Relaxed structures: F-43m BeTe(110) on F-43m BeS(110)

3 cells of BeTe(110) on 4 of BeS(110), with [1-1-2] along [1-10]; the film is strained by −0.5% and −0.5% in the plane and +0.4% along its normal. The learned potential PET-MAD placed the film on the substrate, for up to three pairs of terminations. DFT then relaxed up to 6 Å on each side of the interface, with the rest of the substrate held and the rest of the film rigid, and the same atoms of each slab alone.

The interface (74 Be, 44 S and 30 Te atoms), relaxed in r2SCAN+rVV10:
148
Lattice="6.8798 0 0 0 9.7294 0 0 0 53.76" pbc="T T F"
S 1.717 3.59 7.395
S 5.157 3.59 7.395
S 1.717 8.455 7.395
S 5.157 8.455 7.395
Be 3.438 4.526 7.886
Be 6.877 4.526 7.886
Be 3.438 9.39 7.886
Be 6.877 9.39 7.886
Be 1.722 2.434 9.145
Be 5.162 2.434 9.145
Be 1.722 7.299 9.145
Be 5.162 7.299 9.145
S 0.002 1.22 9.203
S 3.441 1.22 9.203
S 0.002 6.085 9.203
S 3.441 6.085 9.203
S 1.72 3.641 10.901
S 5.16 3.641 10.901
Be 0.001 4.861 10.931
Be 3.441 4.861 10.931
S 1.72 8.506 10.901
S 5.16 8.506 10.901
Be 0.001 9.726 10.931
Be 3.441 9.726 10.931
S 0 1.216 12.624
S 3.44 1.216 12.624
Be 1.72 2.432 12.624
Be 5.16 2.432 12.624
S 0 6.081 12.624
S 3.44 6.081 12.624
Be 1.72 7.297 12.624
Be 5.16 7.297 12.624
Be 0 0 14.344
Be 3.44 0 14.344
S 1.72 3.649 14.344
S 5.16 3.649 14.344
Be 0 4.865 14.344
Be 3.44 4.865 14.344
S 1.72 8.513 14.344
S 5.16 8.513 14.344
S 0 1.216 16.064
S 3.44 1.216 16.064
Be 1.72 2.432 16.064
Be 5.16 2.432 16.064
S 0 6.081 16.064
S 3.44 6.081 16.064
Be 1.72 7.297 16.064
Be 5.16 7.297 16.064
Be 0 0 17.784
Be 3.44 0 17.784
S 1.72 3.649 17.784
S 5.16 3.649 17.784
Be 0 4.865 17.784
Be 3.44 4.865 17.784
S 1.72 8.513 17.784
S 5.16 8.513 17.784
S 0 1.216 19.504
S 3.44 1.216 19.504
Be 1.72 2.432 19.504
Be 5.16 2.432 19.504
S 0 6.081 19.504
S 3.44 6.081 19.504
Be 1.72 7.297 19.504
Be 5.16 7.297 19.504
S 1.72 3.639 21.231
S 5.161 3.638 21.216
Be 0 4.862 21.204
Be 3.44 4.86 21.206
S 1.722 8.5 21.224
S 5.16 8.503 21.227
Be 0.004 9.722 21.204
Be 3.439 9.725 21.204
S 0.007 1.214 22.934
S 3.438 1.223 22.931
S 0 6.087 22.935
S 3.443 6.08 22.94
Be 1.721 2.442 23.006
Be 5.168 2.429 22.97
Be 1.722 7.296 22.991
Be 5.156 7.307 22.999
Be 0.015 4.546 24.268
Be 3.449 4.546 24.289
Be 3.432 9.421 24.275
Be 6.876 9.412 24.284
S 5.179 3.581 24.699
S 1.719 8.451 24.73
S 5.147 8.472 24.74
S 1.728 3.599 24.759
Te 2.096 0.733 28.059
Te 4.361 4.002 28.145
Te 6.697 7.202 28.083
Be 4.154 1.713 28.701
Be 6.453 4.944 28.725
Be 1.885 8.181 28.681
Te 5.631 0.663 30.232
Be 1.054 1.472 30.167
Be 3.331 4.728 30.22
Be 5.641 7.95 30.171
Te 1.04 3.905 30.259
Te 3.337 7.161 30.252
Te 2.172 0.68 32.214
Be 4.478 1.48 32.242
Te 4.465 3.919 32.235
Te 6.759 7.165 32.219
Be 2.182 7.975 32.249
Be 6.764 4.727 32.253
Te 5.619 0.674 34.23
Be 1.037 1.48 34.232
Te 1.032 3.917 34.23
Be 3.33 4.723 34.232
Te 3.325 7.161 34.23
Be 5.624 7.967 34.232
Te 2.179 0.674 36.234
Be 4.477 1.48 36.236
Te 4.472 3.917 36.234
Be 6.77 4.723 36.236
Te 6.765 7.161 36.234
Be 2.184 7.967 36.236
Te 5.619 0.674 38.238
Be 1.037 1.48 38.24
Te 1.032 3.917 38.238
Be 3.33 4.723 38.24
Te 3.325 7.161 38.238
Be 5.624 7.967 38.24
Te 2.179 0.674 40.243
Be 4.477 1.48 40.244
Te 4.472 3.917 40.243
Be 6.77 4.723 40.244
Te 6.765 7.161 40.243
Be 2.184 7.967 40.244
Te 5.61 0.681 42.245
Be 1.027 1.49 42.219
Te 1.024 3.924 42.245
Be 3.32 4.733 42.219
Te 3.317 7.168 42.245
Be 5.614 7.976 42.219
Te 2.182 0.676 44.213
Te 4.475 3.919 44.213
Te 6.768 7.162 44.213
Be 4.487 1.478 44.299
Be 6.78 4.721 44.299
Be 2.194 7.964 44.299
Be 0.699 1.725 45.743
Be 2.992 4.968 45.743
Be 5.286 8.211 45.743
Te 5.527 0.744 46.388
Te 0.94 3.987 46.388
Te 3.234 7.23 46.388

The strained slab of F-43m BeTe(110) alone (30 Be and 30 Te atoms), relaxed in r2SCAN+rVV10:
60
Lattice="6.8798 0 0 0 9.7294 0 0 0 32" pbc="T T F"
Te 2.097 0.736 6.849
Te 6.684 7.222 6.849
Te 4.392 3.979 6.85
Be 4.149 1.716 7.495
Be 6.444 4.96 7.494
Be 1.856 8.203 7.495
Be 1.058 1.47 8.938
Be 3.351 4.714 8.939
Be 5.645 7.955 8.939
Te 5.633 0.667 9.022
Te 1.046 3.912 9.021
Te 3.34 7.154 9.022
Te 2.184 0.671 10.991
Be 4.481 1.479 11.018
Te 4.476 3.914 10.99
Be 6.773 4.723 11.017
Te 6.77 7.158 10.991
Be 2.188 7.965 11.018
Te 5.631 0.665 12.994
Be 1.049 1.471 12.995
Te 1.044 3.908 12.994
Be 3.343 4.714 12.995
Te 3.338 7.151 12.994
Be 5.636 7.957 12.995
Te 2.191 0.665 14.998
Be 4.489 1.471 14.999
Te 4.484 3.908 14.998
Be 6.783 4.714 14.999
Te 6.778 7.151 14.998
Be 2.196 7.957 14.999
Te 5.631 0.665 17.002
Be 1.049 1.471 17.003
Te 1.044 3.908 17.002
Be 3.343 4.714 17.003
Te 3.338 7.151 17.002
Be 5.636 7.957 17.003
Te 2.191 0.665 19.006
Be 4.489 1.471 19.008
Te 4.484 3.908 19.006
Be 6.783 4.714 19.008
Te 6.778 7.151 19.006
Be 2.196 7.957 19.008
Te 5.623 0.672 21.009
Be 1.039 1.48 20.982
Te 1.036 3.915 21.009
Be 3.333 4.723 20.982
Te 3.329 7.158 21.009
Be 5.626 7.967 20.982
Te 2.194 0.666 22.977
Te 4.487 3.909 22.977
Te 6.781 7.153 22.977
Be 4.499 1.468 23.062
Be 6.793 4.712 23.062
Be 2.206 7.955 23.062
Be 0.711 1.716 24.506
Be 3.005 4.959 24.506
Be 5.298 8.202 24.506
Te 5.539 0.734 25.151
Te 0.953 3.977 25.151
Te 3.246 7.221 25.151
